Relaxed structures from a DFT study of Cl substituting for Al at the coincidence interface of RuAl(110) with Si-terminated 3C-SiC(111)

They can include metastable forms and reference structures, such as a clean host or a free molecule. Learned potentials proposed many of the starting structures, and made any amorphous part.

A slab (Al77C80ClRu78Si80, net moment 24.6 μB), relaxed in r2SCAN with the first 66 atoms held:
316
Lattice="-8.9482 8.4365 0 -5.9655 -12.6547 0 0 0 33.66" pbc="T T F"
Si -3.815 -3.89 14.043
Si -0.074 -0.059 14.044
Si -10.504 2.497 14.022
Si -5.266 -9.76 14.102
Si -7.515 -7.658 14.121
Si -4.512 -6.818 14.068
Si -9.772 -5.571 14.098
Si -6.78 -4.674 14.054
Si -11.979 -3.455 14.092
Si -9.026 -2.583 14.074
Si -6.049 -1.75 14.074
Si -3.044 -0.958 14.117
Si -11.249 -0.465 14.066
Si -8.294 0.38 14.081
Si -5.274 1.254 14.079
Si -2.323 2.077 14.072
Si -7.533 3.328 14.097
Si -4.564 4.195 14.066
Si -9.776 5.386 14.07
Si -6.815 6.277 14.053
C -4.012 -8.504 14.644
C -8.513 -4.281 14.636
C -10.742 -2.168 14.622
C -6.299 4.602 14.642
C -7.003 -9.369 14.675
C -9.242 -7.257 14.709
C -3.278 -5.556 14.661
C -11.516 -5.171 14.701
C -5.529 -3.414 14.696
C -2.553 -2.675 14.686
C -7.768 -1.312 14.749
C -4.812 -0.457 14.726
C -10.011 0.809 14.672
C -7.011 1.589 14.706
C -4.04 2.533 14.726
C -9.258 3.713 14.658
C -8.579 6.693 14.696
C -6.235 -6.356 14.803
C -13.73 -3.068 14.751
C -1.851 0.372 14.762
Ru -6.372 -0.106 16.366
Ru -6.388 -4.475 16.504
Ru -9.369 -4.341 16.546
Ru -3.488 -0.151 16.487
Ru -0.463 -0.214 16.475
Ru -9.481 -8.559 16.567
Ru -6.478 -8.618 16.611
Ru -12.351 -4.352 16.628
Ru -3.326 -4.41 16.563
Ru -9.439 -0.077 16.608
Al -11.008 1.851 16.601
Al -7.975 -6.51 16.725
Al -10.937 -6.439 16.668
Al -4.968 -2.362 16.663
Al -13.923 -2.303 16.742
Al -2.024 -2.256 16.685
Al -10.909 -2.214 16.676
Al -7.884 -2.237 16.699
Ru -12.575 -0.149 16.739
Al -7.847 1.945 16.654
Al -4.851 2.02 16.721
Ru -6.439 4.141 16.685
Al -7.944 6.161 16.658
Al -7.885 -10.7 16.758
Al -4.991 -6.472 16.762
Ru -9.382 3.953 16.754
Cl -4.583 4.213 4.449
Si -5.338 -9.698 6.505
Si -7.559 -7.614 6.514
Si -4.584 -6.765 6.509
Si -9.771 -5.511 6.516
Si -6.808 -4.664 6.517
Si -3.834 -3.817 6.506
Si -9.02 -2.558 6.514
Si -6.063 -1.708 6.512
Si -3.091 -0.867 6.514
Si -11.297 -0.417 6.505
Si -0.132 -0.044 6.513
Si -8.304 0.398 6.507
Si -5.324 1.239 6.511
Si -2.341 2.084 6.513
Si -10.545 2.509 6.503
Si -7.567 3.345 6.506
Si -4.578 4.193 6.525
Si -9.808 5.454 6.51
Si -6.841 6.286 6.511
Si -12.039 -3.395 6.849
C -7.06 -9.309 7.136
C -4.078 -8.465 7.126
C -9.304 -7.21 7.13
C -6.314 -6.358 7.136
C -3.33 -5.513 7.118
C -11.532 -5.098 7.1
C -8.544 -4.248 7.141
C -5.564 -3.402 7.129
C -13.78 -2.98 7.091
C -2.586 -2.559 7.129
C -10.779 -2.133 7.093
C -7.797 -1.293 7.133
C -4.818 -0.449 7.136
C -1.842 0.393 7.14
C -10.039 0.814 7.123
C -7.057 1.656 7.125
C -4.076 2.513 7.127
C -9.296 3.765 7.124
C -6.302 4.607 7.121
C -8.557 6.715 7.137
Si -7.054 -9.308 9.035
Si -4.073 -8.467 9.031
Si -9.287 -7.206 9.035
Si -6.306 -6.364 9.035
Si -3.326 -5.519 9.018
Si -8.535 -4.253 9.044
Si -5.557 -3.408 9.029
Si -2.584 -2.567 9.028
Si -7.788 -1.298 9.032
Si -4.815 -0.454 9.034
Si -1.84 0.384 9.038
Si -10.036 0.813 9.023
Si -7.051 1.653 9.026
Si -4.068 2.498 9.034
Si -9.294 3.756 9.023
Si -6.313 4.6 9.026
Si -8.556 6.706 9.039
Si -11.528 -5.101 9.063
Si -13.775 -2.983 9.058
Si -10.773 -2.138 9.061
C -6.554 -11.006 9.649
C -11.028 -6.79 9.646
C -5.057 -5.104 9.641
C -13.27 -4.681 9.646
C -2.077 -4.261 9.639
C -12.514 -1.731 9.646
C -9.525 -0.883 9.638
C -11.771 1.224 9.637
C -8.784 2.065 9.642
C -5.802 2.912 9.646
C -8.043 5.014 9.646
C -8.781 -8.896 9.661
C -5.802 -8.059 9.659
C -8.042 -5.949 9.658
C -10.275 -3.838 9.66
C -7.288 -2.992 9.654
C -4.312 -2.146 9.655
C -1.337 -1.307 9.659
C -6.545 -0.037 9.657
C -3.566 0.805 9.66
Si -5.049 -5.112 11.534
Si -2.075 -4.268 11.534
Si -9.524 -0.886 11.546
Si -11.764 1.212 11.536
Si -8.777 2.057 11.541
Si -5.797 2.916 11.546
Si -8.043 5.001 11.549
Si -6.544 -11.003 11.556
Si -8.778 -8.89 11.566
Si -5.79 -8.066 11.566
Si -11.028 -6.793 11.554
Si -8.033 -5.956 11.562
Si -13.264 -4.684 11.552
Si -10.27 -3.843 11.575
Si -7.284 -2.996 11.552
Si -4.31 -2.155 11.553
Si -12.502 -1.735 11.561
Si -1.335 -1.32 11.559
Si -6.543 -0.034 11.559
Si -3.562 0.802 11.563
C -3.81 -3.849 12.146
C -11.251 -0.473 12.145
C -10.515 2.471 12.135
C -5.283 -9.769 12.176
C -7.514 -7.635 12.196
C -4.548 -6.798 12.164
C -9.774 -5.544 12.181
C -6.777 -4.696 12.159
C -12.014 -3.436 12.172
C -9.008 -2.576 12.166
C -6.039 -1.73 12.176
C -3.068 -0.896 12.2
C -0.092 -0.046 12.161
C -8.276 0.367 12.167
C -5.286 1.23 12.178
C -2.311 2.06 12.175
C -7.527 3.307 12.169
C -4.55 4.178 12.153
C -9.774 5.424 12.16
C -6.808 6.278 12.154
Ru -6.446 -10.723 18.742
Al -7.959 -8.584 18.709
Ru -12.398 -6.48 18.735
Ru -3.459 -6.506 18.74
Ru -9.44 -6.446 18.724
Al -13.894 -4.379 18.743
Al -7.914 -4.36 18.679
Al -4.935 -4.378 18.678
Ru -9.409 -2.262 18.697
Ru -6.423 -2.258 18.671
Ru -12.41 -2.237 18.726
Ru -3.475 -2.239 18.698
Al -10.873 -0.158 18.743
Al -4.963 -0.154 18.698
Al -1.945 -0.174 18.729
Al -7.913 -0.148 18.704
Ru -3.438 1.927 18.738
Ru -9.439 1.999 18.666
Ru -6.42 1.954 18.691
Ru -9.424 6.146 18.675
Al -5.023 -8.596 18.829
Ru -6.461 -6.479 18.764
Al -10.94 -4.347 18.762
Al -10.987 4.078 18.795
Al -7.884 4.071 18.836
Al -4.9 4.067 18.756
Al -7.924 -10.718 20.847
Al -10.912 -6.479 20.845
Al -7.944 -6.468 20.844
Ru -9.415 -4.361 20.834
Ru -6.436 -4.36 20.812
Ru -3.486 -4.37 20.844
Al -13.897 -2.262 20.848
Al -10.908 -2.258 20.831
Al -7.924 -2.254 20.82
Al -4.956 -2.252 20.827
Al -1.974 -2.266 20.821
Ru -3.459 -0.159 20.834
Ru -0.471 -0.167 20.835
Ru -9.415 -0.142 20.823
Ru -6.441 -0.147 20.813
Al -10.911 1.961 20.833
Al -7.943 1.963 20.804
Al -4.945 1.954 20.837
Al -7.936 6.163 20.821
Ru -9.407 -8.59 20.853
Ru -6.477 -8.595 20.878
Al -4.951 -6.488 20.857
Ru -12.412 -4.376 20.852
Ru -12.402 -0.148 20.857
Ru -9.431 4.065 20.858
Ru -6.418 4.059 20.87
Ru -12.427 -6.494 22.94
Ru -9.407 -6.489 22.947
Al -10.91 -4.374 22.937
Al -7.922 -4.367 22.939
Ru -9.423 -2.262 22.95
Al -10.907 -0.153 22.944
Al -7.935 -0.151 22.935
Al -1.965 -0.157 22.946
Al -4.952 -0.148 22.93
Ru -9.426 1.96 22.946
Ru -6.46 1.968 22.932
Ru -3.442 1.967 22.942
Ru -9.428 6.169 22.944
Ru -6.439 -10.701 22.958
Al -7.956 -8.59 23.015
Al -4.954 -8.591 22.958
Ru -6.442 -6.483 22.957
Ru -3.456 -6.48 22.965
Al -13.906 -4.373 22.954
Al -4.963 -4.372 22.951
Ru -12.402 -2.264 22.959
Ru -6.44 -2.256 22.95
Ru -3.464 -2.262 22.952
Al -10.921 4.066 22.952
Al -7.918 4.064 22.984
Al -4.941 4.067 22.984
Al -10.92 -6.432 24.921
Al -4.952 1.908 24.916
Al -7.905 -6.47 25.048
Ru -12.407 -4.372 25.045
Ru -9.42 -4.373 25.043
Ru -3.457 -4.373 25.038
Al -7.932 -2.262 25.046
Ru -9.425 -0.161 25.044
Ru -6.444 -0.151 25.039
Ru -3.46 -0.152 25.043
Ru -12.408 -0.149 25.04
Al -7.959 1.946 25.036
Al -7.96 6.183 25.045
Al -7.908 -10.706 25.05
Ru -6.452 -8.59 25.064
Al -4.957 -6.478 25.074
Ru -6.442 -4.363 25.051
Al -13.899 -2.26 25.063
Al -10.917 -2.259 25.068
Al -4.947 -2.266 25.066
Al -1.968 -2.264 25.054
Ru -0.479 -0.154 25.058
Al -10.908 1.956 25.071
Ru -9.412 4.066 25.053
Ru -6.397 4.064 25.242
Ru -9.475 -8.587 25.252
Ru -12.275 -6.592 27.039
Ru -9.558 -6.606 27.037
Ru -6.316 2.077 27.031
Ru -3.594 2.068 27.04
Al -4.944 -8.58 27.127
Al -13.847 -4.43 27.129
Al -7.983 -4.425 27.124
Al -4.939 -4.363 27.134
Al -10.904 -4.318 27.103
Al -10.922 -0.162 27.132
Al -4.963 -0.206 27.101
Al -7.884 -0.102 27.117
Al -2.02 -0.091 27.13
Al -10.919 4.057 27.12
Ru -6.417 -10.727 27.164
Al -7.816 -8.608 27.229
Ru -6.447 -6.467 27.17
Ru -3.456 -6.481 27.161
Ru -12.427 -2.265 27.163
Ru -6.474 -2.286 27.152
Ru -3.439 -2.258 27.16
Ru -9.39 -2.241 27.152
Ru -9.416 1.946 27.16
Al -8.051 4.087 27.22
Ru -9.452 6.207 27.156

A slab (Al77C80ClRu78Si80, net moment 25.3 μB), relaxed in r2SCAN with the first 66 atoms held:
316
Lattice="-8.9482 8.4365 0 -5.9655 -12.6547 0 0 0 33.66" pbc="T T F"
Si -3.815 -3.89 14.043
Si -0.074 -0.059 14.044
Si -10.504 2.497 14.022
Si -5.266 -9.76 14.102
Si -7.515 -7.658 14.121
Si -4.512 -6.818 14.068
Si -9.772 -5.571 14.098
Si -6.78 -4.674 14.054
Si -11.979 -3.455 14.092
Si -9.026 -2.583 14.074
Si -6.049 -1.75 14.074
Si -3.044 -0.958 14.117
Si -11.249 -0.465 14.066
Si -8.294 0.38 14.081
Si -5.274 1.254 14.079
Si -2.323 2.077 14.072
Si -7.533 3.328 14.097
Si -4.564 4.195 14.066
Si -9.776 5.386 14.07
Si -6.815 6.277 14.053
C -4.012 -8.504 14.644
C -8.513 -4.281 14.636
C -10.742 -2.168 14.622
C -6.299 4.602 14.642
C -7.003 -9.369 14.675
C -9.242 -7.257 14.709
C -3.278 -5.556 14.661
C -11.516 -5.171 14.701
C -5.529 -3.414 14.696
C -2.553 -2.675 14.686
C -7.768 -1.312 14.749
C -4.812 -0.457 14.726
C -10.011 0.809 14.672
C -7.011 1.589 14.706
C -4.04 2.533 14.726
C -9.258 3.713 14.658
C -8.579 6.693 14.696
C -6.235 -6.356 14.803
C -13.73 -3.068 14.751
C -1.851 0.372 14.762
Ru -6.372 -0.106 16.366
Ru -6.388 -4.475 16.504
Ru -9.369 -4.341 16.546
Ru -3.488 -0.151 16.487
Ru -0.463 -0.214 16.475
Ru -9.481 -8.559 16.567
Ru -6.478 -8.618 16.611
Ru -12.351 -4.352 16.628
Ru -3.326 -4.41 16.563
Ru -9.439 -0.077 16.608
Al -11.008 1.851 16.601
Al -7.975 -6.51 16.725
Al -10.937 -6.439 16.668
Al -4.968 -2.362 16.663
Al -13.923 -2.303 16.742
Al -2.024 -2.256 16.685
Al -10.909 -2.214 16.676
Al -7.884 -2.237 16.699
Ru -12.575 -0.149 16.739
Al -7.847 1.945 16.654
Al -4.851 2.02 16.721
Ru -6.439 4.141 16.685
Al -7.944 6.161 16.658
Al -7.885 -10.7 16.758
Al -4.991 -6.472 16.762
Ru -9.382 3.953 16.754
Si -5.339 -9.698 6.506
Si -7.563 -7.614 6.516
Si -4.584 -6.766 6.508
Si -9.772 -5.515 6.517
Si -6.808 -4.664 6.516
Si -3.834 -3.817 6.506
Si -9.021 -2.558 6.513
Si -6.063 -1.708 6.511
Si -3.092 -0.867 6.513
Si -11.297 -0.418 6.505
Si -0.132 -0.043 6.512
Si -8.303 0.399 6.507
Si -5.321 1.244 6.514
Si -2.345 2.087 6.516
Si -10.546 2.509 6.502
Si -7.563 3.347 6.508
Si -4.578 4.192 6.517
Si -9.808 5.454 6.509
Si -6.838 6.282 6.513
Si -12.039 -3.396 6.849
C -7.061 -9.309 7.135
C -4.078 -8.465 7.126
C -9.296 -7.202 7.14
C -6.314 -6.358 7.133
C -3.33 -5.513 7.117
C -11.532 -5.1 7.1
C -8.546 -4.248 7.138
C -5.564 -3.402 7.128
C -13.78 -2.98 7.091
C -2.586 -2.559 7.128
C -10.779 -2.133 7.093
C -7.798 -1.292 7.132
C -4.819 -0.448 7.133
C -1.842 0.394 7.137
C -10.039 0.814 7.122
C -7.056 1.657 7.125
C -4.073 2.503 7.138
C -9.296 3.764 7.121
C -6.312 4.609 7.13
C -8.556 6.716 7.134
Si -7.054 -9.308 9.035
Si -4.073 -8.467 9.031
Si -9.287 -7.206 9.04
Si -6.307 -6.364 9.034
Si -3.326 -5.519 9.017
Si -8.535 -4.254 9.043
Si -5.557 -3.409 9.028
Si -2.584 -2.568 9.027
Si -7.787 -1.298 9.032
Si -4.814 -0.454 9.033
Si -1.84 0.385 9.037
Si -10.036 0.813 9.023
Si -7.051 1.653 9.026
Si -4.067 2.498 9.04
Si -9.293 3.756 9.022
Si -6.313 4.6 9.03
Si -8.556 6.705 9.037
Si -11.527 -5.102 9.064
Si -13.775 -2.983 9.058
Si -10.773 -2.138 9.061
C -6.554 -11.006 9.649
C -11.027 -6.79 9.648
C -5.057 -5.104 9.64
C -13.27 -4.681 9.646
C -2.077 -4.261 9.637
C -12.514 -1.73 9.646
C -9.524 -0.883 9.638
C -11.771 1.224 9.636
C -8.784 2.065 9.641
C -5.802 2.912 9.648
C -8.044 5.014 9.648
C -8.781 -8.896 9.663
C -5.802 -8.059 9.659
C -8.041 -5.947 9.661
C -10.275 -3.838 9.659
C -7.288 -2.992 9.653
C -4.313 -2.146 9.653
C -1.337 -1.307 9.658
C -6.544 -0.036 9.657
C -3.565 0.803 9.663
Si -5.049 -5.112 11.534
Si -2.075 -4.268 11.533
Si -9.524 -0.886 11.546
Si -11.764 1.212 11.536
Si -8.777 2.057 11.541
Si -5.798 2.916 11.547
Si -6.544 -11.003 11.556
Si -8.778 -8.89 11.567
Si -5.791 -8.066 11.566
Si -11.029 -6.793 11.555
Si -8.032 -5.955 11.563
Si -13.264 -4.684 11.552
Si -10.27 -3.843 11.575
Si -7.284 -2.996 11.551
Si -4.31 -2.155 11.552
Si -12.502 -1.735 11.561
Si -1.335 -1.32 11.559
Si -6.543 -0.034 11.559
Si -3.561 0.801 11.564
Si -8.044 5.002 11.55
C -3.81 -3.849 12.146
C -11.251 -0.473 12.145
C -10.515 2.471 12.134
C -5.283 -9.769 12.176
C -7.514 -7.635 12.197
C -4.548 -6.798 12.164
C -9.774 -5.544 12.182
C -6.777 -4.695 12.16
C -12.014 -3.436 12.172
C -9.008 -2.576 12.166
C -6.039 -1.73 12.176
C -3.068 -0.897 12.201
C -0.092 -0.046 12.161
C -8.276 0.367 12.167
C -5.286 1.23 12.178
C -2.311 2.06 12.176
C -7.527 3.307 12.17
C -4.55 4.178 12.154
C -9.775 5.424 12.16
C -6.809 6.278 12.154
Ru -6.449 -10.723 18.746
Al -7.959 -8.584 18.707
Ru -12.399 -6.481 18.735
Ru -3.458 -6.506 18.738
Ru -9.441 -6.446 18.723
Al -13.894 -4.379 18.742
Al -7.914 -4.36 18.678
Al -4.935 -4.378 18.677
Ru -9.409 -2.261 18.696
Ru -6.423 -2.257 18.671
Ru -12.411 -2.236 18.725
Ru -3.475 -2.238 18.697
Al -10.871 -0.157 18.743
Al -4.963 -0.154 18.699
Al -1.947 -0.173 18.73
Al -7.912 -0.147 18.705
Ru -3.439 1.927 18.743
Ru -9.436 2 18.669
Ru -6.419 1.953 18.696
Ru -9.424 6.146 18.674
Al -5.024 -8.596 18.828
Ru -6.461 -6.479 18.763
Al -10.941 -4.347 18.762
Al -10.986 4.078 18.792
Al -7.884 4.07 18.834
Al -4.901 4.067 18.754
Al -10.913 -6.478 20.842
Al -7.944 -6.469 20.839
Ru -9.414 -4.362 20.833
Ru -6.435 -4.363 20.809
Ru -3.485 -4.373 20.839
Al -13.898 -2.262 20.849
Al -10.906 -2.259 20.829
Al -7.924 -2.254 20.817
Al -4.956 -2.253 20.823
Al -1.974 -2.266 20.815
Ru -3.462 -0.158 20.837
Ru -0.474 -0.165 20.833
Ru -9.412 -0.14 20.823
Ru -6.439 -0.146 20.817
Al -10.908 1.96 20.833
Al -7.931 1.963 20.823
Al -7.938 6.164 20.818
Al -7.937 -10.717 20.865
Ru -9.408 -8.591 20.85
Ru -6.479 -8.598 20.875
Al -4.95 -6.49 20.851
Ru -12.414 -4.376 20.852
Ru -12.399 -0.15 20.854
Al -4.945 1.956 20.852
Ru -9.43 4.064 20.854
Ru -6.418 4.059 20.867
Al -4.949 -8.594 22.95
Ru -12.431 -6.49 22.935
Ru -9.405 -6.487 22.94
Al -10.907 -4.373 22.935
Al -7.92 -4.367 22.935
Al -4.96 -4.373 22.945
Ru -9.419 -2.262 22.949
Ru -6.439 -2.258 22.943
Ru -3.462 -2.264 22.944
Al -10.905 -0.154 22.943
Al -1.968 -0.151 22.943
Al -7.932 -0.146 22.935
Al -4.952 -0.146 22.94
Al -10.924 4.062 22.942
Ru -9.434 6.169 22.94
Ru -6.443 -10.699 22.962
Al -7.959 -8.593 23.005
Ru -6.438 -6.486 22.951
Ru -3.457 -6.483 22.96
Al -13.909 -4.371 22.951
Ru -12.399 -2.267 22.956
Ru -9.422 1.96 22.951
Ru -6.438 1.972 22.97
Ru -3.464 1.972 22.98
Al -7.917 4.062 22.974
Al -4.942 4.073 22.983
Al -10.919 -6.427 24.907
Al -7.892 -6.467 25.034
Ru -12.406 -4.378 25.044
Ru -9.417 -4.378 25.044
Ru -6.438 -4.36 25.044
Ru -3.455 -4.374 25.034
Al -7.933 -2.261 25.042
Ru -12.409 -0.154 25.038
Ru -9.426 -0.159 25.043
Ru -6.45 -0.15 25.038
Ru -3.452 -0.148 25.041
Al -7.942 1.955 25.048
Ru -9.422 4.061 25.039
Al -7.973 6.186 25.032
Al -7.924 -10.694 25.061
Ru -6.442 -8.594 25.05
Al -4.956 -6.478 25.07
Al -13.893 -2.265 25.053
Al -10.913 -2.262 25.064
Al -4.943 -2.263 25.056
Al -1.968 -2.263 25.054
Ru -0.479 -0.149 25.051
Al -4.954 1.928 25.062
Al -10.917 1.951 25.063
Ru -9.464 -8.549 25.216
Ru -6.409 4.102 25.203
Ru -12.287 -6.568 27.019
Ru -9.541 -6.577 27.018
Ru -6.417 -10.736 27.146
Al -4.948 -8.588 27.129
Al -13.859 -4.425 27.125
Al -7.967 -4.415 27.12
Al -4.94 -4.376 27.129
Al -10.904 -4.309 27.106
Ru -6.462 -2.29 27.143
Al -10.924 -0.167 27.134
Al -4.957 -0.209 27.076
Al -7.878 -0.119 27.122
Al -2.018 -0.116 27.131
Ru -9.419 1.932 27.141
Al -10.916 4.044 27.12
Al -7.813 -8.626 27.189
Ru -6.455 -6.478 27.166
Ru -3.459 -6.487 27.157
Ru -12.429 -2.266 27.157
Ru -3.441 -2.272 27.152
Ru -9.388 -2.242 27.15
Ru -6.398 2.024 27.171
Ru -3.508 2.016 27.173
Al -8.053 4.065 27.177
Ru -9.442 6.193 27.153
Cl -4.952 3.019 28.775
